Relaxed surfaces of TaGe2 (P6222)

Miller indices refer to the conventional cell with roughly a = 4.9 Å, c = 6.7 Å. A slab's termination, or an adsorbate's site, needn't be the most stable one. Unless it was free, the lattice is the bulk crystal's, which may come from another functional.

A (11-21) slab (24 Ge and 12 Ta atoms), relaxed in r2SCAN:
36
Lattice="8.3777 0 0 3.9544 7.3857 0 0 0 22.7163" pbc="T T F"
Ge 7.952 5.664 7.405
Ge 2.409 0.704 7.546
Ge 7.46 1.347 7.739
Ge 4.842 5.965 7.676
Ta 9.446 3.141 7.804
Ge 3.711 2.918 7.972
Ta 6.261 3.707 7.997
Ge 10.498 5.456 8.104
Ta 5.051 0.503 8.396
Ge 1.1 1.392 9.761
Ge 7.953 4.022 9.894
Ta 6.517 6.419 9.868
Ge 4.673 4.473 10.047
Ta 11.576 6.904 10.007
Ge 6.208 2.05 10.223
Ge 3.652 1.441 10.545
Ta 2.126 3.788 10.481
Ge 9.072 6.291 10.616
Ge 6.458 4.725 12.101
Ta 7.989 2.282 12.235
Ge 4.915 7.214 12.172
Ge 3.171 5.249 12.494
Ge 6.183 0.36 12.67
Ta 4.736 2.808 12.709
Ge 8.987 4.641 12.822
Ta 7.551 7.039 12.849
Ge 2.208 2.055 12.956
Ta 5.082 5.539 14.32
Ge 6.521 3.074 14.613
Ge 8.008 0.474 14.744
Ta 10.063 5.985 14.719
Ta 9.059 2.909 14.912
Ge 4.788 0.915 15.04
Ge 3.2 3.813 14.977
Ge 2.197 0.576 15.17
Ge 7.54 5.417 15.311

A (11-21) slab with H added as an adsorbate (24 Ge, 1 H and 12 Ta atoms), relaxed in r2SCAN with the first 18 atoms held:
37
Lattice="8.3777 0 0 3.9544 7.3857 0 0 0 22.7163" pbc="T T F"
Ge 7.952 5.664 6.155
Ge 2.409 0.704 6.296
Ge 4.842 5.965 6.426
Ge 7.46 1.347 6.489
Ta 9.446 3.141 6.554
Ge 3.711 2.918 6.722
Ta 6.261 3.707 6.747
Ge 10.498 5.456 6.854
Ta 5.051 0.503 7.146
Ge 1.1 1.392 8.511
Ge 7.953 4.022 8.644
Ta 6.517 6.419 8.618
Ge 4.673 4.473 8.797
Ta 11.576 6.904 8.757
Ge 6.208 2.05 8.973
Ta 2.126 3.788 9.231
Ge 3.652 1.441 9.295
Ge 9.072 6.291 9.366
Ge 6.469 4.719 10.844
Ta 7.996 2.27 10.905
Ge 4.921 7.218 10.922
Ge 3.17 5.245 11.247
Ge 6.196 0.364 11.417
Ta 4.743 2.812 11.468
Ge 8.974 4.621 11.6
Ta 7.556 7.037 11.591
Ge 2.191 2.072 11.721
Ta 5.103 5.543 13.056
Ge 6.583 3.068 13.327
Ge 8.034 0.486 13.463
Ta 10.082 5.984 13.466
Ge 3.239 3.811 13.739
Ge 4.797 0.924 13.766
Ta 9.092 2.914 13.848
Ge 2.218 0.569 13.923
Ge 7.546 5.452 14.057
H 8.736 2.555 15.56

A (11-21) slab with H added as an adsorbate (24 Ge, 1 H and 12 Ta atoms), relaxed in r2SCAN with the first 18 atoms held:
37
Lattice="8.3777 0 0 3.9544 7.3857 0 0 0 22.7163" pbc="T T F"
Ge 7.952 5.664 6.155
Ge 2.409 0.704 6.296
Ge 4.842 5.965 6.426
Ge 7.46 1.347 6.489
Ta 9.446 3.141 6.554
Ge 3.711 2.918 6.722
Ta 6.261 3.707 6.747
Ge 10.498 5.456 6.854
Ta 5.051 0.503 7.146
Ge 1.1 1.392 8.511
Ge 7.953 4.022 8.644
Ta 6.517 6.419 8.618
Ge 4.673 4.473 8.797
Ta 11.576 6.904 8.757
Ge 6.208 2.05 8.973
Ta 2.126 3.788 9.231
Ge 3.652 1.441 9.295
Ge 9.072 6.291 9.366
Ge 6.457 4.745 10.856
Ge 4.917 7.236 10.934
Ta 7.974 2.286 10.979
Ge 3.17 5.254 11.236
Ge 6.188 0.355 11.407
Ta 4.78 2.774 11.411
Ge 8.981 4.639 11.59
Ta 7.554 7.074 11.575
Ge 2.211 2.085 11.699
Ta 5.064 5.567 13.055
Ge 6.564 3.107 13.391
Ge 8.001 0.467 13.465
Ge 3.337 3.725 13.639
Ta 10.017 5.88 13.556
Ta 9.138 2.965 13.736
Ge 4.834 0.929 13.79
Ge 2.203 0.619 13.959
Ge 7.445 5.613 14.062
H 9.62 4.476 14.864

A (11-21) slab with S added as an adsorbate (24 Ge, 1 S and 12 Ta atoms), relaxed in r2SCAN with the first 18 atoms held:
37
Lattice="8.3777 0 0 3.9544 7.3857 0 0 0 22.7163" pbc="T T F"
Ge 7.952 5.664 6.155
Ge 2.409 0.704 6.296
Ge 4.842 5.965 6.426
Ge 7.46 1.347 6.489
Ta 9.446 3.141 6.554
Ge 3.711 2.918 6.722
Ta 6.261 3.707 6.747
Ge 10.498 5.456 6.854
Ta 5.051 0.503 7.146
Ge 1.1 1.392 8.511
Ge 7.953 4.022 8.644
Ta 6.517 6.419 8.618
Ge 4.673 4.473 8.797
Ta 11.576 6.904 8.757
Ge 6.208 2.05 8.973
Ta 2.126 3.788 9.231
Ge 3.652 1.441 9.295
Ge 9.072 6.291 9.366
Ta 7.992 2.29 10.948
Ge 6.469 4.733 10.858
Ge 4.94 7.228 10.925
Ge 3.158 5.262 11.204
Ge 6.189 0.371 11.404
Ta 4.74 2.801 11.426
Ge 9.01 4.621 11.608
Ta 7.577 7.055 11.635
Ge 2.208 2.083 11.712
Ta 4.991 5.548 13.036
Ge 6.536 3.067 13.347
Ge 8.015 0.494 13.425
Ta 10.12 5.979 13.491
Ge 3.276 3.704 13.697
Ge 4.809 0.986 13.799
Ta 9.087 2.944 13.768
Ge 2.182 0.615 13.971
Ge 7.343 5.555 14.015
S 8.98 4.837 15.425

A (11-21) slab with S added as an adsorbate (24 Ge, 1 S and 12 Ta atoms), relaxed in r2SCAN with the first 18 atoms held:
37
Lattice="8.3777 0 0 3.9544 7.3857 0 0 0 22.7163" pbc="T T F"
Ge 7.952 5.664 6.155
Ge 2.409 0.704 6.296
Ge 4.842 5.965 6.426
Ge 7.46 1.347 6.489
Ta 9.446 3.141 6.554
Ge 3.711 2.918 6.722
Ta 6.261 3.707 6.747
Ge 10.498 5.456 6.854
Ta 5.051 0.503 7.146
Ge 1.1 1.392 8.511
Ge 7.953 4.022 8.644
Ta 6.517 6.419 8.618
Ge 4.673 4.473 8.797
Ta 11.576 6.904 8.757
Ge 6.208 2.05 8.973
Ta 2.126 3.788 9.231
Ge 3.652 1.441 9.295
Ge 9.072 6.291 9.366
Ge 6.464 4.755 10.845
Ta 7.976 2.282 10.939
Ge 4.925 7.234 10.922
Ge 3.158 5.238 11.273
Ge 6.209 0.348 11.39
Ta 4.773 2.776 11.364
Ge 8.98 4.62 11.648
Ta 7.571 7.088 11.572
Ge 2.194 2.105 11.725
Ta 5.08 5.551 13.044
Ge 6.553 3.103 13.301
Ge 7.982 0.457 13.476
Ta 10.013 5.974 13.558
Ge 4.778 0.989 13.76
Ta 9.075 2.886 13.785
Ge 3.43 3.741 13.839
Ge 2.192 0.566 13.915
Ge 7.458 5.603 14.051
S 10.122 4.26 15.459

A (11-21) slab with S added as an adsorbate (24 Ge, 1 S and 12 Ta atoms), relaxed in r2SCAN with the first 18 atoms held:
37
Lattice="8.3777 0 0 3.9544 7.3857 0 0 0 22.7163" pbc="T T F"
Ge 7.952 5.664 6.155
Ge 2.409 0.704 6.296
Ge 4.842 5.965 6.426
Ge 7.46 1.347 6.489
Ta 9.446 3.141 6.554
Ge 3.711 2.918 6.722
Ta 6.261 3.707 6.747
Ge 10.498 5.456 6.854
Ta 5.051 0.503 7.146
Ge 1.1 1.392 8.511
Ge 7.953 4.022 8.644
Ta 6.517 6.419 8.618
Ge 4.673 4.473 8.797
Ta 11.576 6.904 8.757
Ge 6.208 2.05 8.973
Ta 2.126 3.788 9.231
Ge 3.652 1.441 9.295
Ge 9.072 6.291 9.366
Ge 6.477 4.719 10.849
Ta 7.993 2.252 10.89
Ge 4.929 7.214 10.932
Ge 3.163 5.231 11.262
Ge 6.204 0.352 11.413
Ta 4.738 2.801 11.441
Ge 8.972 4.596 11.644
Ta 7.567 7.045 11.579
Ge 2.187 2.086 11.732
Ta 5.113 5.53 13.064
Ge 6.594 3.116 13.288
Ge 8.037 0.473 13.468
Ta 10.075 6.009 13.47
Ge 3.251 3.796 13.705
Ge 4.799 0.968 13.768
Ge 2.25 0.551 13.896
Ta 9.092 2.884 14.058
Ge 7.553 5.543 14.103
S 8.953 2.941 16.235
